Relaxed structures from a DFT study of an ordered monolayer of the sulfonic acid C12H26O3S (R-SO3H → RSO3* + H*, R = dodecyl, H* on a surface anion) on bare Cu2O(111)

They can include metastable forms, forms that only their symmetry keeps from distorting, and reference structures, such as a clean host or a free molecule. Many lattices were held, and may come from another functional. Learned potentials proposed many of the starting structures, and made any amorphous part.

A slab (36 C, 32 Cu, 78 H, 25 O and 3 S atoms), relaxed in rev-vdW-DF2 with the first 24 atoms held:
174
Lattice="0 10.3618 0 -5.9824 0 0 0 0 48" pbc="T T F"
O -2.482 1.739 1
O -5.474 6.92 1
Cu -1.04 2.603 1.627
Cu -4.031 7.784 1.627
Cu -2.604 0.077 1.687
Cu -3.858 2.662 1.716
Cu -5.595 5.258 1.687
Cu -0.867 7.843 1.716
O -5.477 3.472 2.111
O -2.486 8.653 2.111
Cu -2.011 4.684 2.224
Cu -5.002 9.865 2.224
O -0.15 0.395 3.472
O -3.141 5.576 3.472
Cu -5.933 3.676 3.914
Cu -2.941 8.857 3.914
Cu -4.649 1.229 4.211
Cu -1.657 1.218 4.158
Cu -4.649 6.399 4.158
Cu -1.658 6.41 4.211
Cu -3.211 3.872 4.253
Cu -0.219 9.053 4.253
O -3.14 2.11 4.836
O -0.149 7.291 4.836
O -0.247 3.825 5.782
O -3.217 8.992 5.791
Cu -0.237 2.114 6.545
Cu -4.742 4.679 6.558
Cu -1.728 4.686 6.557
Cu -3.226 7.287 6.586
Cu -4.696 9.864 6.555
Cu -1.737 9.865 6.553
Cu -3.208 2.12 6.666
Cu -0.196 7.254 6.665
O -0.228 0.382 7.254
O -3.234 5.541 7.288
O -3.31 2.118 8.501
O -0.21 7.196 8.496
Cu -0.313 5.379 8.836
Cu -3.224 0.317 8.879
Cu -4.652 8.08 9.034
Cu -0.115 0.263 9.11
Cu -4.841 2.941 9.085
Cu -1.695 8.093 9.065
Cu -1.841 2.972 9.165
Cu -3.373 5.468 9.153
O -3.158 9.007 9.725
O -0.332 3.772 9.85
H -3.3 9.251 10.694
H -0.212 4.17 10.791
O -3.524 5.349 11.033
O -0.162 10.337 10.956
O -4.839 7.401 11.404
O -3.797 0.062 11.79
S -4.623 6.018 11.833
O -5.863 5.212 11.863
S -5.203 0.378 12.075
O -5.388 1.799 12.417
H -0.856 2.405 12.539
O -1.745 2.859 12.79
H -5.887 8.718 12.909
H -1.933 6.154 13.405
C -5.755 9.686 13.414
C -4.086 5.997 13.519
H -2.762 7.725 13.488
H -0.75 10.085 13.722
H -4.051 4.933 13.792
C -2.778 6.69 13.874
H -4.938 6.465 14.045
H -3.731 9.513 14.145
S -1.947 2.675 14.34
H -5.661 3.184 14.623
C -4.75 9.577 14.565
O -1.778 1.286 14.706
O -3.204 3.306 14.678
H -0.719 4.639 14.662
C -0.602 3.613 15.046
H -4.946 8.606 15.052
H -4.552 1.283 15.191
C -2.668 6.683 15.406
C -4.771 0.301 15.641
H -0.527 6.942 15.61
H -1.447 8.456 15.635
H -2.681 5.635 15.759
H -3.581 7.146 15.829
C -1.46 7.406 15.986
H -5.782 0.368 16.085
H -2.755 10.195 16.224
C -0.608 3.553 16.572
H -4.471 3.922 16.748
C -3.728 10.352 16.718
H -5.456 5.384 16.825
H -0.552 2.498 16.894
H -1.562 3.957 16.961
C -5.411 4.331 17.159
H -3.986 9.4 17.217
H -3.374 2.048 17.281
C -1.461 7.378 17.517
H -5.31 7.617 17.747
C -3.554 1.076 17.778
H -0.236 9.132 17.797
H -1.5 6.328 17.864
H -2.391 7.853 17.884
H -1.46 0.709 18.145
C -0.256 8.08 18.137
H -4.493 1.192 18.357
C -2.398 0.768 18.732
C -5.37 4.284 18.684
H -3.235 4.559 18.847
H -4.157 6.061 18.936
H -5.361 3.229 19.018
H -0.317 4.726 19.098
H -2.546 10.123 19.168
C -4.158 5.006 19.268
H -2.063 2.788 19.439
C -0.229 8.042 19.664
H -4.067 8.256 19.842
C -2.223 1.778 19.864
H -4.952 9.783 19.915
H -0.267 6.991 20.009
H -1.145 8.522 20.06
H -0.124 1.4 20.231
C -4.98 8.73 20.254
H -3.165 1.838 20.446
C -1.07 1.436 20.807
C -4.096 4.95 20.792
H -1.956 5.191 20.946
H -2.856 6.705 21.048
H -4.103 3.892 21.12
H -1.219 0.415 21.209
H -5.014 5.405 21.215
C -2.869 5.648 21.373
H -0.757 3.437 21.57
C -4.922 8.687 21.78
H -2.773 8.878 21.936
H -3.642 0.053 22.025
C -0.918 2.417 21.968
H -4.965 7.636 22.121
H -5.827 9.174 22.194
H -4.805 2.056 22.379
C -3.677 9.359 22.359
H -1.872 2.458 22.531
C -5.766 2.066 22.931
C -2.801 5.581 22.898
H -0.658 5.768 23.043
H -2.829 4.522 23.218
H -1.516 7.304 23.156
H -5.91 1.037 23.309
H -3.707 6.051 23.327
C -1.556 6.247 23.479
H -5.497 4.054 23.722
C -3.607 9.307 23.885
C -5.661 3.033 24.11
H -1.439 9.463 24.067
H -2.289 0.661 24.157
H -3.659 8.254 24.215
H -4.503 9.8 24.307
C -2.347 9.962 24.449
H -3.566 2.665 24.596
H -0.649 3.059 24.641
C -1.478 6.173 25.004
C -4.549 2.681 25.096
H -5.305 6.147 25.125
H -0.031 7.761 25.241
H -1.608 5.122 25.326
H -2.326 6.732 25.446
H -4.709 1.685 25.542
H -2.316 9.915 25.549
C -0.164 6.714 25.568
H -4.49 3.412 25.918
C -0.086 6.635 27.091
H -0.192 5.593 27.439
H -5.109 7.019 27.471
H -0.893 7.223 27.559

A slab (36 C, 32 Cu, 78 H, 25 O and 3 S atoms), relaxed in rev-vdW-DF2 with the first 24 atoms held:
174
Lattice="0 10.3618 0 -5.9824 0 0 0 0 48" pbc="T T F"
O -2.482 1.739 1
O -5.474 6.92 1
Cu -1.04 2.603 1.627
Cu -4.031 7.784 1.627
Cu -2.604 0.077 1.687
Cu -3.858 2.662 1.716
Cu -5.595 5.258 1.687
Cu -0.867 7.843 1.716
O -5.477 3.472 2.111
O -2.486 8.653 2.111
Cu -2.011 4.684 2.224
Cu -5.002 9.865 2.224
O -0.15 0.395 3.472
O -3.141 5.576 3.472
Cu -5.933 3.676 3.914
Cu -2.941 8.857 3.914
Cu -4.649 1.229 4.211
Cu -1.657 1.218 4.158
Cu -4.649 6.399 4.158
Cu -1.658 6.41 4.211
Cu -3.211 3.872 4.253
Cu -0.219 9.053 4.253
O -3.14 2.11 4.836
O -0.149 7.291 4.836
O -0.241 3.834 5.784
O -3.215 9 5.792
Cu -0.236 2.123 6.548
Cu -4.737 4.691 6.563
Cu -1.722 4.698 6.559
Cu -3.221 7.297 6.587
Cu -4.694 9.875 6.557
Cu -1.734 9.874 6.555
Cu -3.192 2.126 6.668
Cu -0.198 7.265 6.667
O -0.224 0.392 7.258
O -3.228 5.553 7.292
O -3.284 2.137 8.504
O -0.215 7.223 8.502
Cu -3.223 0.34 8.898
Cu -0.3 5.408 8.852
Cu -4.661 8.106 9.049
Cu -0.124 0.292 9.118
Cu -4.812 2.963 9.09
Cu -1.702 8.117 9.075
Cu -1.811 2.991 9.167
Cu -3.352 5.488 9.159
O -3.166 9.029 9.74
O -0.304 3.795 9.856
H -3.308 9.264 10.709
H -0.179 4.185 10.798
O -0.189 0.032 10.969
O -3.48 5.374 11.042
O -4.79 7.424 11.443
O -3.823 0.112 11.792
O -5.817 5.231 11.873
S -4.575 6.035 11.853
S -5.226 0.42 12.09
O -5.414 1.836 12.455
H -0.866 2.465 12.624
O -1.74 2.932 12.903
H -5.907 8.747 12.903
C -5.769 9.71 13.419
C -4.036 5.991 13.54
H -1.882 6.158 13.456
H -2.719 7.725 13.524
H -0.761 10.105 13.741
H -3.995 4.923 13.798
C -2.735 6.691 13.913
H -4.893 6.443 14.07
H -3.74 9.52 14.133
S -1.926 2.71 14.449
C -4.756 9.58 14.561
H -5.636 3.202 14.737
O -1.757 1.313 14.779
O -3.179 3.335 14.813
H -0.687 4.662 14.795
H -4.952 8.602 15.035
H -4.548 1.276 15.215
C -0.574 3.631 15.165
C -2.646 6.69 15.447
C -4.772 0.289 15.653
H -0.502 6.932 15.671
H -1.41 8.453 15.693
H -2.676 5.645 15.805
H -3.558 7.167 15.854
C -1.435 7.403 16.041
H -5.783 0.357 16.095
H -2.757 10.179 16.24
C -0.581 3.557 16.69
C -3.734 10.327 16.73
H -4.444 3.929 16.87
H -0.523 2.5 17.005
H -5.432 5.388 16.957
H -1.535 3.957 17.082
H -3.993 9.369 17.216
H -3.394 2.017 17.317
C -5.384 4.332 17.283
C -1.448 7.37 17.572
C -3.573 1.041 17.804
H -5.298 7.603 17.821
H -1.493 6.319 17.917
H -2.379 7.846 17.934
H -0.221 9.121 17.866
H -1.48 0.68 18.186
C -0.246 8.068 18.203
H -4.518 1.147 18.376
C -2.423 0.733 18.765
C -5.344 4.274 18.808
H -3.212 4.57 18.975
H -5.324 3.217 19.134
H -4.149 6.061 19.073
H -0.295 4.705 19.224
H -2.569 10.085 19.197
C -4.139 5.004 19.398
H -2.105 2.751 19.482
C -0.231 8.027 19.732
C -2.262 1.74 19.903
H -4.07 8.24 19.927
H -4.955 9.767 19.992
H -0.271 6.976 20.076
H -1.149 8.508 20.122
H -0.162 1.376 20.282
C -4.986 8.715 20.332
H -3.207 1.794 20.479
C -1.112 1.404 20.853
C -4.078 4.939 20.922
H -1.941 5.205 21.085
H -4.073 3.879 21.243
H -2.859 6.707 21.192
H -1.256 0.382 21.251
H -5.003 5.379 21.345
C -2.862 5.649 21.512
H -0.813 3.403 21.625
C -4.938 8.673 21.859
C -0.974 2.381 22.018
H -2.79 8.871 22.03
H -3.664 0.043 22.115
H -4.979 7.622 22.2
H -5.847 9.157 22.267
H -4.863 2.027 22.443
C -3.699 9.349 22.447
H -1.932 2.418 22.574
C -5.828 2.032 22.988
C -2.798 5.574 23.036
H -0.657 5.776 23.195
H -1.527 7.305 23.307
H -5.971 1.001 23.361
H -2.818 4.512 23.35
H -3.71 6.033 23.465
C -1.561 6.247 23.627
H -5.553 4.014 23.795
C -3.641 9.295 23.974
C -5.733 2.992 24.174
H -1.475 9.451 24.175
H -2.324 0.649 24.261
H -3.696 8.242 24.303
H -4.539 9.789 24.389
C -2.385 9.949 24.55
H -3.65 2.607 24.694
H -0.73 3.024 24.689
C -4.641 2.623 25.177
C -1.494 6.168 25.152
H -5.323 6.14 25.296
H -0.047 7.755 25.409
H -1.626 5.116 25.47
H -4.816 1.623 25.607
H -2.346 6.725 25.588
C -0.185 6.707 25.731
H -2.364 9.898 25.651
H -4.595 3.344 26.008
C -0.125 6.624 27.255
H -0.235 5.583 27.599
H -5.153 7.007 27.646
H -0.937 7.212 27.716

A slab (36 C, 32 Cu, 78 H, 25 O and 3 S atoms), relaxed in rev-vdW-DF2 with the first 24 atoms held:
174
Lattice="0 10.3618 0 -5.9824 0 0 0 0 48" pbc="T T F"
O -2.482 1.739 1
O -5.474 6.92 1
Cu -1.04 2.603 1.627
Cu -4.031 7.784 1.627
Cu -2.604 0.077 1.687
Cu -3.858 2.662 1.716
Cu -5.595 5.258 1.687
Cu -0.867 7.843 1.716
O -5.477 3.472 2.111
O -2.486 8.653 2.111
Cu -2.011 4.684 2.224
Cu -5.002 9.865 2.224
O -0.15 0.395 3.472
O -3.141 5.576 3.472
Cu -5.933 3.676 3.914
Cu -2.941 8.857 3.914
Cu -4.649 1.229 4.211
Cu -1.657 1.218 4.158
Cu -4.649 6.399 4.158
Cu -1.658 6.41 4.211
Cu -3.211 3.872 4.253
Cu -0.219 9.053 4.253
O -3.14 2.11 4.836
O -0.149 7.291 4.836
O -0.213 3.861 5.78
O -3.255 8.993 5.78
Cu -0.235 2.15 6.519
Cu -4.698 4.682 6.545
Cu -4.738 9.884 6.508
Cu -1.784 9.88 6.538
Cu -1.698 4.685 6.558
Cu -3.238 7.277 6.557
Cu -3.194 2.195 6.674
Cu -0.263 7.163 6.665
O -0.268 0.412 7.191
O -3.201 5.529 7.277
O -3.239 2.29 8.516
O -0.374 7.123 8.5
Cu -4.843 8.158 8.8
Cu -3.236 0.476 8.888
Cu -1.884 8.115 8.885
Cu -5.942 0.518 9.019
Cu -3.355 5.813 9.112
Cu -1.695 3.053 9.162
Cu -4.748 3.051 9.271
Cu -0.401 5.462 9.294
O -3.368 9.079 9.522
O -0.268 3.787 10.144
H -3.421 8.997 10.531
O -4.004 6.253 10.812
O -5.599 0.44 10.897
H -0.414 3.642 11.117
O -0.624 8.564 11.234
O -1.989 0.224 11.399
O -3.343 3.419 11.643
S -0.65 9.966 11.614
S -3.654 6.888 12.134
O -3.685 8.359 12.058
H -2.675 0.865 12.438
O -2.429 6.353 12.717
H -5.936 6.881 12.681
S -2.63 2.96 12.82
O -1.167 3.054 12.756
H -5.165 5.302 12.932
C -5.059 6.382 13.123
O -3.064 1.507 13.195
H -5.205 9.762 13.444
C -0.254 10.141 13.354
H -0.257 0.866 13.542
H -1.182 8.299 14.019
H -2.285 9.659 13.953
H -4.314 3.84 14.122
H -2.821 4.83 14.078
C -3.22 3.819 14.248
C -1.255 9.379 14.229
C -4.876 6.679 14.609
H -4.97 7.763 14.796
H -3.85 6.412 14.92
H -5.887 4.842 15.148
H -0.919 6.272 15.276
C -5.877 5.902 15.469
H -1.826 2.792 15.568
C -2.834 3.245 15.607
H -3.768 1.276 15.723
C -1.059 9.644 15.726
H -1.132 0.37 15.926
H -4.875 2.632 15.979
H -0.037 9.346 16.036
C -3.852 2.267 16.203
H -2.747 4.106 16.293
H -2.08 7.822 16.284
H -3.106 9.258 16.319
C -2.091 8.891 16.573
C -5.561 5.964 16.965
H -4.515 5.636 17.129
H -5.607 7.012 17.318
H -0.456 4.049 17.432
H -1.563 5.414 17.612
C -3.687 2.161 17.717
C -0.518 5.093 17.796
H -4.637 0.237 18.045
H -2.668 1.794 17.955
H -5.739 1.617 18.139
C -1.874 8.996 18.084
H -3.744 3.18 18.15
H -0.84 8.68 18.329
C -4.719 1.278 18.412
H -1.947 10.053 18.403
H -2.79 7.093 18.554
H -3.896 8.465 18.66
C -2.86 8.146 18.891
C -0.259 5.111 19.301
H -5.198 4.797 19.505
H -1.118 3.164 19.69
H -0.345 6.147 19.682
H -2.267 4.499 19.814
C -4.56 1.311 19.931
C -1.227 4.203 20.06
H -3.528 1.001 20.193
H -4.653 2.358 20.281
H -0.605 0.748 20.444
C -2.639 8.203 20.403
H -5.463 9.749 20.351
H -1.595 7.911 20.633
C -5.553 0.437 20.693
H -3.489 6.261 20.842
H -2.741 9.249 20.754
H -4.643 7.593 20.956
C -3.598 7.307 21.19
C -1.049 4.221 21.576
H -0.014 3.92 21.832
H -1.921 2.272 21.93
H -1.162 5.258 21.949
H -3.073 3.608 22.033
C -5.348 0.502 22.205
C -2.039 3.309 22.302
H -4.305 0.211 22.442
H -5.449 1.552 22.543
H -0.232 8.933 22.65
C -3.389 7.36 22.704
H -1.371 10.278 22.771
H -2.345 7.075 22.941
C -0.327 9.981 22.997
H -4.237 5.413 23.13
H -3.502 8.404 23.054
H -5.394 6.743 23.24
C -4.35 6.458 23.48
C -1.889 3.324 23.822
H -0.857 3.025 24.093
H -2.764 1.376 24.16
H -2.009 4.36 24.194
H -3.914 2.71 24.262
C -2.885 2.409 24.537
C -0.099 10.034 24.507
H -5.039 9.729 24.73
H -0.188 0.719 24.859
H -1.005 8.114 24.902
C -4.153 6.506 24.996
H -2.103 9.481 25.1
H -3.117 6.203 25.24
H -4.251 7.552 25.343
C -1.066 9.147 25.293
H -5.048 4.564 25.436
H -0.2 5.927 25.55
C -5.143 5.617 25.75
C -2.731 2.424 26.057
H -1.718 2.108 26.355
H -3.45 1.747 26.545
H -2.894 3.437 26.463
H -4.984 5.66 26.838
C -0.797 9.144 26.797
H -5.762 8.778 27.016
H -0.883 10.159 27.219
H -1.507 8.497 27.334

A slab (32 Cu and 16 O atoms), relaxed in rev-vdW-DF2 with the first 24 atoms held:
48
Lattice="0 10.3618 0 -5.9824 0 0 0 0 48" pbc="T T F"
O -2.482 1.739 1
O -5.474 6.92 1
Cu -1.04 2.603 1.627
Cu -4.031 7.784 1.627
Cu -2.604 0.077 1.687
Cu -3.858 2.662 1.716
Cu -5.595 5.258 1.687
Cu -0.867 7.843 1.716
O -5.477 3.472 2.111
O -2.486 8.653 2.111
Cu -2.011 4.684 2.224
Cu -5.002 9.865 2.224
O -0.15 0.395 3.472
O -3.141 5.576 3.472
Cu -5.933 3.676 3.914
Cu -2.941 8.857 3.914
Cu -4.649 1.229 4.211
Cu -1.657 1.218 4.158
Cu -4.649 6.399 4.158
Cu -1.658 6.41 4.211
Cu -3.211 3.872 4.253
Cu -0.219 9.053 4.253
O -3.14 2.11 4.836
O -0.149 7.291 4.836
O -0.219 3.788 5.768
O -3.27 8.967 5.76
Cu -4.674 4.692 6.377
Cu -4.779 9.889 6.378
Cu -0.248 2.073 6.51
Cu -1.708 4.661 6.46
Cu -3.22 7.255 6.511
Cu -1.767 9.822 6.46
Cu -3.277 1.865 6.686
Cu -0.137 7.052 6.691
O -0.301 0.343 7.19
O -3.18 5.525 7.194
O -3.398 1.512 8.532
O -0.104 6.691 8.539
Cu -3.615 4.39 8.671
Cu -5.856 9.557 8.658
Cu -1.906 2.508 9.035
Cu -0.179 4.896 9.044
Cu -1.597 7.689 9.032
Cu -3.323 10.078 9.039
Cu -4.924 2.407 9.101
Cu -4.555 7.577 9.109
O -0.412 3.24 9.769
O -3.089 8.424 9.769

A slab (12 C, 16 Cu, 26 H, 11 O and 1 S atoms), relaxed in rev-vdW-DF2 with the first 12 atoms held:
66
Lattice="2.9912 -5.1809 0 2.9912 5.1809 0 0 0 48" pbc="T T F"
O 3.5 1.739 1
Cu 1.951 -2.578 1.627
Cu 3.378 0.077 1.687
Cu 2.124 2.662 1.716
O 3.496 -1.709 2.111
Cu 0.98 -0.497 2.224
O 2.842 -4.786 3.472
Cu 3.041 -1.505 3.914
Cu 1.334 1.229 4.211
Cu 4.325 1.218 4.158
Cu 2.772 3.872 4.253
O 2.842 2.11 4.836
O 2.762 -1.342 5.781
Cu 1.282 -0.485 6.535
Cu 4.25 -0.491 6.535
Cu 2.771 -3.046 6.557
Cu 2.796 2.084 6.671
O 5.755 0.384 7.222
O 2.762 2.112 8.509
Cu 1.306 -2.151 8.971
Cu 4.223 -2.172 8.998
Cu 2.78 -4.753 9.075
Cu 2.782 0.404 9.216
O 2.764 -1.357 9.854
H 2.742 -1.634 10.828
O 2.872 -4.797 10.936
O 3.638 1.262 11.573
S 5.057 1.21 11.921
O 2.687 -2.649 12.147
H 1.231 -0.485 12.941
H 4.696 -0.676 13.228
C 5.247 0.261 13.423
C 0.721 -0.007 13.793
H 1.242 0.95 13.982
H 4.707 0.831 14.199
H 2.753 -1.727 14.526
H 3.251 3.323 14.806
C 0.813 -0.921 15.017
C 2.253 -1.267 15.398
H 2.81 -0.335 15.62
H 0.302 -0.451 15.881
H 1.263 2.091 16.096
H 4.746 2.055 16.39
C 2.342 -2.208 16.599
C 3.773 -2.601 16.966
H 4.366 -1.685 17.162
H 1.854 -1.737 17.476
H 2.769 0.752 17.686
H 3.257 -4.438 17.989
C 3.856 -3.526 18.181
C 2.293 1.254 18.551
H 2.893 2.167 18.735
H 3.378 -3.031 19.049
H 4.278 -0.556 19.279
H 1.768 -0.572 19.586
C 2.369 0.34 19.773
C 3.796 -0.063 20.147
H 4.394 0.848 20.345
H 1.893 0.843 20.637
H 2.803 3.28 20.87
H 3.268 -1.897 21.163
C 3.872 -0.99 21.361
C 2.313 3.791 21.716
H 2.922 4.677 21.96
H 3.397 -0.493 22.227
H 2.345 3.112 22.582

A slab (12 C, 16 Cu, 26 H, 11 O and 1 S atoms), relaxed in rev-vdW-DF2 with the first 12 atoms held:
66
Lattice="2.9912 -5.1809 0 2.9912 5.1809 0 0 0 48" pbc="T T F"
O 3.5 1.739 1
Cu 1.951 -2.578 1.627
Cu 3.378 0.077 1.687
Cu 2.124 2.662 1.716
O 3.496 -1.709 2.111
Cu 0.98 -0.497 2.224
O 2.842 -4.786 3.472
Cu 3.041 -1.505 3.914
Cu 1.334 1.229 4.211
Cu 4.325 1.218 4.158
Cu 2.772 3.872 4.253
O 2.842 2.11 4.836
O 2.768 -1.363 5.787
Cu 1.29 -0.498 6.547
Cu 2.776 -3.064 6.573
Cu 4.249 -0.506 6.557
Cu 2.807 2.083 6.668
O 5.761 0.368 7.244
O 2.778 2.057 8.501
Cu 1.316 -2.252 9.04
Cu 2.82 0.272 8.984
Cu 5.766 0.212 9.093
Cu 4.264 -2.275 9.19
O 2.751 -1.386 9.885
H 2.596 -1.231 10.865
O 5.771 0.028 10.962
O 1.606 1.682 11.279
S 0.89 0.547 11.871
O 1.771 -0.552 12.304
H 4.984 1.503 12.853
C 2.949 -4.022 13.284
H 3.935 -2.114 13.269
H 5.741 0.285 13.926
C 3.651 -2.879 14.011
H 1.594 1.945 14.481
H 1.743 -2.055 14.588
H 3.416 -0.231 14.75
C 2.727 -2.247 15.057
C 3.27 -0.925 15.6
H 2.55 -2.955 15.888
H 4.269 -1.087 16.052
H 1.347 -0.119 16.173
H 3.024 1.76 16.328
C 2.346 -0.276 16.63
C 2.87 1.055 17.169
H 2.184 -0.974 17.474
H 3.872 0.898 17.617
H 3.938 -3.327 17.758
H 2.6 3.741 17.924
C 1.948 1.695 18.206
C 2.47 3.023 18.757
H 1.794 0.987 19.043
H 3.48 2.87 19.185
H 3.533 -1.411 19.39
H 5.191 0.501 19.524
C 4.547 -1.546 19.818
C 5.044 -0.206 20.363
H 4.429 -2.261 20.655
H 3.052 4.836 20.822
H 3.104 0.561 20.927
H 1.756 -2.693 21.119
C 4.099 0.421 21.39
C 4.606 1.757 21.933
H 3.948 -0.288 22.225
H 2.588 -3.545 22.437
H 3.904 2.195 22.659

A slab (12 C, 16 Cu, 26 H, 11 O and 1 S atoms), relaxed in rev-vdW-DF2 with the first 12 atoms held:
66
Lattice="2.9912 -5.1809 0 2.9912 5.1809 0 0 0 48" pbc="T T F"
O 3.5 1.739 1
Cu 1.951 -2.578 1.627
Cu 3.378 0.077 1.687
Cu 2.124 2.662 1.716
O 3.496 -1.709 2.111
Cu 0.98 -0.497 2.224
O 2.842 -4.786 3.472
Cu 3.041 -1.505 3.914
Cu 1.334 1.229 4.211
Cu 4.325 1.218 4.158
Cu 2.772 3.872 4.253
O 2.842 2.11 4.836
O 2.77 -1.352 5.781
Cu 2.775 -3.055 6.55
Cu 1.294 -0.49 6.535
Cu 4.253 -0.496 6.534
Cu 2.794 2.1 6.671
O 5.762 0.377 7.209
O 2.784 2.109 8.509
Cu 1.355 -2.201 8.97
Cu 2.797 0.337 9.003
Cu 2.835 -4.802 9.057
Cu 4.304 -2.199 9.212
O 2.771 -1.334 9.854
H 2.521 -1.215 10.828
O 2.866 -4.677 10.912
O 2.474 3.323 11.55
S 3.149 4.572 11.903
O 1.608 -0.75 12.145
H 2.79 -3.069 12.876
H 4.313 0.055 13.169
C 5.396 0.051 13.386
C 2.912 -3.736 13.745
H 1.002 1.404 13.968
H 2.602 4.486 14.175
H 2.453 -1.092 14.427
H 4.048 2.025 14.684
C 2.137 -3.164 14.934
C 2.572 -1.748 15.309
H 3.653 -1.747 15.555
H 2.243 -3.831 15.812
H 2.01 0.914 15.975
H 3.691 3.965 16.258
C 1.784 -1.178 16.488
C 2.17 0.256 16.851
H 3.257 0.3 17.066
H 1.922 -1.83 17.373
H 4.588 -2.28 17.553
H 3.3 -4.427 17.838
C 1.396 0.803 18.05
C 1.773 2.237 18.421
H 2.862 2.289 18.622
H 1.561 0.143 18.923
H 4.198 -0.312 19.135
H 2.91 -2.465 19.428
C 3.998 -2.409 19.631
C 4.37 -0.975 20.006
H 2.465 4.26 20.216
H 4.177 -3.073 20.499
H 3.776 1.681 20.723
H 2.51 -0.502 21.001
C 3.595 -0.439 21.21
C 3.969 1 21.568
H 5.041 1.079 21.816
H 3.775 -1.099 22.079
H 3.396 1.368 22.433

A slab (16 Cu and 8 O atoms), relaxed in rev-vdW-DF2 with the first 12 atoms held:
24
Lattice="2.9912 -5.1809 0 2.9912 5.1809 0 0 0 48" pbc="T T F"
O 3.5 1.739 1
Cu 1.951 -2.578 1.627
Cu 3.378 0.077 1.687
Cu 2.124 2.662 1.716
O 3.496 -1.709 2.111
Cu 0.98 -0.497 2.224
O 2.842 -4.786 3.472
Cu 3.041 -1.505 3.914
Cu 1.334 1.229 4.211
Cu 4.325 1.218 4.158
Cu 2.772 3.872 4.253
O 2.842 2.11 4.836
O 2.803 -1.318 5.764
Cu 2.79 -3.08 6.392
Cu 1.311 -0.436 6.444
Cu 4.293 -0.456 6.493
Cu 2.996 2.247 6.696
O 2.806 -4.789 7.185
O 3.297 2.482 8.54
Cu 3.685 -3.928 8.642
Cu 1.913 -1.888 9.04
Cu 4.749 -1.828 9.111
Cu 3.178 0.697 9.051
O 3.3 -0.967 9.781
